Relaxed crystal structures

SiS (Cmc21), relaxed in r2SCAN+rVV10:
{"group": "Cmc2_1", "cell": {"a": 3.314, "b": 13.552, "c": 3.93}, "sites": [["Si", "4a", 0, 0.0484, 0], ["S", "4a", 0, 0.3505, 0.475]]}

GeS2 (I-42d), relaxed in r2SCAN+rVV10:
{"group": "I-42d", "cell": {"a": 5.536, "c": 9.109}, "sites": [["Ge", "4a", 0, 0, 0], ["S", "8d", 0.2387, 0.25, 0.125]]}

Ge2SiS6 (C2/c), relaxed in r2SCAN+rVV10:
{"group": "C2/c", "cell": {"a": 12.59, "b": 12.674, "c": 5.912, "beta": 116.39}, "sites": [["Ge", "8f", 0.2387, 0.0819, 0.3981], ["Si", "4e", 0, 0.2715, 0.25], ["S", "8f", 0.0878, 0.3662, 0.5804], ["S", "8f", 0.1037, 0.1874, 0.1094], ["S", "8f", 0.2108, 0.0821, 0.7435]]}

SiS2 (P21/c), relaxed in r2SCAN+rVV10:
{"group": "P2_1/c", "cell": {"a": 6.177, "b": 7.814, "c": 5.839, "beta": 103.76}, "sites": [["Si", "4e", 0.1226, 0.1352, 0.1173], ["S", "4e", 0.2289, 0.6064, 0.5117], ["S", "4e", 0.2523, 0.1413, 0.4905]]}

GeSi2S6 (C2/c), relaxed in r2SCAN+rVV10:
{"group": "C2/c", "cell": {"a": 12.345, "b": 12.596, "c": 5.742, "beta": 116.62}, "sites": [["Ge", "4e", 0, 0.2075, 0.25], ["Si", "8f", 0.2157, 0.4186, 0.3462], ["S", "8f", 0.102, 0.0981, 0.588], ["S", "8f", 0.1199, 0.2868, 0.1084], ["S", "8f", 0.1619, 0.4313, 0.6483]]}

GeS2 (C2/c), relaxed in r2SCAN+rVV10:
{"group": "C2/c", "cell": {"a": 12.531, "b": 12.738, "c": 5.85, "beta": 115.91}, "sites": [["Ge", "4e", 0, 0.2015, 0.25], ["Ge", "8f", 0.213, 0.4164, 0.3579], ["S", "8f", 0.1005, 0.0974, 0.5857], ["S", "8f", 0.117, 0.2811, 0.1088], ["S", "8f", 0.1554, 0.4277, 0.6648]]}
